Relaxed surfaces of Mo3S20Se2 (P1)

Miller indices refer to the conventional cell with roughly a = 9.5 Å, b = 9.5 Å, c = 23.1 Å, alpha = 93.9°, beta = 86.1°, gamma = 120.0°. A slab's termination, or an adsorbate's site, needn't be the most stable one. Unless it was free, the lattice is the bulk crystal's, which may come from another functional.

A (001) slab (9 Mo, 60 S and 6 Se atoms), relaxed in r2SCAN+rVV10 with the first 33 atoms held:
75
Lattice="9.4567 0 0 -4.7286 8.1897 0 0 0 35.8239" pbc="T T F"
S 8.499 0.487 13.375
S 3.199 4.419 13.377
S -2.284 6.053 13.376
S 6.691 0.233 14.308
S 4.323 2.98 14.31
S -1.6 7.746 14.309
S 0.29 1.61 14.562
S -1.935 4.412 14.563
S 1.603 4.938 14.564
Se 1.544 0.193 15.721
Se 5.667 4.034 15.721
Se 2.204 6.733 15.721
S 7.795 1.789 17.696
S 2.423 3.158 17.696
S -0.804 6.011 17.696
S 8.924 0.364 18.676
S 3.093 4.848 18.676
S -2.603 5.746 18.676
S 2.58 1.571 19.012
S 6.343 2.447 19.012
S 0.492 6.94 19.012
S 0.755 1.363 19.945
S -2.381 4.132 19.945
S 1.585 5.463 19.945
S 7.083 0.448 21.968
S 3.941 3.211 21.968
S -1.609 7.298 21.968
S 7.812 2.134 22.902
S 2.116 2.999 22.902
S -0.513 5.824 22.901
S 5.226 4.212 23.238
S 2.579 7.024 23.238
S -3.118 7.91 23.239
S -0.008 1.83 7.29
S 3.151 1.838 7.299
S 6.298 1.828 7.299
S -1.586 4.567 7.29
S 1.573 4.565 7.29
S 4.722 4.564 7.297
S -3.159 7.294 7.297
S -0.012 7.297 7.299
S 3.145 7.294 7.297
Mo -0.007 3.654 8.845
Mo 1.572 0.929 8.854
Mo 4.722 0.924 8.865
Mo 7.875 0.923 8.862
Mo 6.3 3.65 8.854
Mo 3.146 3.656 8.862
Mo -1.585 6.384 8.862
Mo 1.564 6.384 8.854
Mo 4.721 6.384 8.86
S 0 1.843 10.413
S 3.144 1.838 10.429
S 6.301 1.834 10.429
S -1.579 4.554 10.413
S 1.558 4.566 10.413
S 4.732 4.561 10.418
S -3.162 7.305 10.418
S -0.009 7.292 10.429
S 3.137 7.287 10.418
S 2.28 1.411 24.214
S 6.355 2.786 24.214
S 0.78 6.758 24.214
Se 8.622 0.55 26.216
Se 3.083 4.492 26.216
Se -2.29 5.913 26.216
S 6.753 0.29 27.381
S 4.243 3.003 27.381
S -1.581 7.662 27.381
S 0.56 1.565 27.603
S -2.109 4.198 27.603
S 1.506 5.193 27.603
S 1.601 0.094 28.579
S 5.554 4.032 28.58
S 2.259 6.83 28.579

A (001) slab (18 Mo, 120 S and 12 Se atoms), relaxed in r2SCAN+rVV10 with the first 81 atoms held:
150
Lattice="9.4567 0 0 -4.7286 8.1897 0 0 0 59.9946" pbc="T T F"
S 7.317 0.645 17.153
S 1.619 1.531 17.154
S 5.235 6.022 17.153
S 5.518 0.376 18.132
S 2.286 3.223 18.132
S 6.366 4.598 18.132
Se -0.937 2.359 20.106
Se 3.149 6.207 20.106
Se -2.226 7.822 20.104
S 3.115 1.428 21.255
S 6.656 1.992 21.254
S 4.398 4.778 21.255
S 0.41 3.402 21.522
S -1.995 6.133 21.519
S 1.57 6.852 21.521
S 6.992 0.353 22.448
S 1.528 1.955 22.449
S 5.65 5.889 22.448
S -0.019 1.828 25.388
S 3.159 1.831 25.402
S 6.294 1.834 25.402
S -1.59 4.566 25.38
S 1.571 4.559 25.38
S 4.713 4.554 25.4
S -3.156 7.298 25.395
S -0.011 7.295 25.389
S 3.148 7.282 25.396
Mo -0.011 3.653 26.938
Mo 1.562 6.378 26.948
Mo 1.571 0.929 26.95
Mo 4.724 0.919 26.966
Mo 7.871 0.918 26.959
Mo 3.141 3.651 26.963
Mo 6.298 3.65 26.955
Mo -1.583 6.382 26.956
Mo 4.723 6.379 26.957
S -0.004 1.841 28.508
S 3.143 1.832 28.53
S 6.301 1.832 28.53
S -1.579 4.555 28.509
S 1.553 4.562 28.509
S 4.729 4.559 28.518
S -3.161 7.304 28.513
S -0.008 7.285 28.525
S 3.136 7.28 28.513
S 8.499 0.487 31.465
S 3.199 4.419 31.467
S -2.284 6.053 31.466
S 6.691 0.233 32.398
S 4.323 2.98 32.399
S -1.6 7.746 32.399
S 0.29 1.61 32.652
S -1.935 4.412 32.653
S 1.603 4.938 32.654
Se 1.544 0.193 33.81
Se 5.667 4.034 33.811
Se 2.204 6.733 33.811
S 7.795 1.789 35.786
S 2.423 3.158 35.786
S -0.804 6.011 35.786
S 8.924 0.364 36.766
S 3.093 4.848 36.765
S -2.603 5.746 36.765
S 2.58 1.571 37.101
S 6.343 2.447 37.101
S 0.492 6.94 37.102
S 0.755 1.363 38.035
S -2.381 4.132 38.035
S 1.585 5.463 38.035
S 7.083 0.448 40.058
S 3.941 3.211 40.058
S -1.609 7.298 40.058
S 7.812 2.134 40.992
S 2.116 2.999 40.992
S -0.513 5.824 40.991
S 5.226 4.212 41.328
S 2.579 7.024 41.328
S -3.118 7.91 41.329
S 2.277 1.413 42.307
S 6.357 2.788 42.307
S 0.78 6.756 42.307
S -0.843 2.364 7.241
S 3.109 6.299 7.244
S -2.277 7.757 7.247
S 3.204 1.205 8.224
S 6.819 2.196 8.218
S 4.151 4.83 8.221
S 0.467 3.393 8.44
S -2.044 6.107 8.445
S 1.564 6.922 8.443
Se 7.003 0.482 9.605
Se 1.625 1.906 9.608
Se 5.544 5.846 9.609
S -1.65 3.601 11.614
S 2.429 4.969 11.614
S -0.795 7.818 11.614
S -0.523 2.174 12.591
S 3.102 6.659 12.59
S -2.594 7.556 12.59
S 5.23 0.56 12.927
S 2.589 3.381 12.926
S 6.351 4.258 12.926
S 0.763 3.173 13.86
S -2.372 5.942 13.86
S 1.594 7.273 13.86
S 3.128 0.919 15.883
S 7.092 2.258 15.883
S 3.95 5.021 15.883
S -1.636 3.944 16.817
S 2.125 4.81 16.817
S -0.505 7.634 16.816
Se 8.51 0.549 44.281
Se 3.14 4.397 44.281
Se -2.235 6.012 44.279
S 6.648 0.182 45.429
S 4.389 2.968 45.43
S -1.622 7.808 45.43
S 0.401 1.592 45.697
S -2.004 4.322 45.694
S 1.561 5.041 45.696
S 1.519 0.145 46.624
S 5.641 4.078 46.623
S 2.254 6.733 46.623
S 3.149 0.012 49.581
S 6.289 0.025 49.581
S 9.435 0.016 49.576
S 1.562 2.742 49.568
S 4.708 2.739 49.581
S 7.865 2.747 49.568
S -3.161 5.482 49.576
S -0.01 5.476 49.568
S 3.143 5.467 49.576
Mo -0.016 1.837 51.134
Mo 3.136 1.833 51.141
Mo 6.291 1.839 51.141
Mo -1.587 4.567 51.134
Mo 1.563 4.562 51.134
Mo 4.718 4.564 51.137
Mo -3.165 7.298 51.137
Mo -0.01 7.294 51.141
Mo 3.136 7.294 51.137
S 3.139 0.013 52.703
S 6.293 0.017 52.703
S 9.441 0.017 52.698
S -1.588 2.749 52.699
S 1.559 2.745 52.699
S 4.713 2.746 52.703
S -3.163 5.477 52.698
S -0.011 5.472 52.699
S 3.139 5.472 52.698
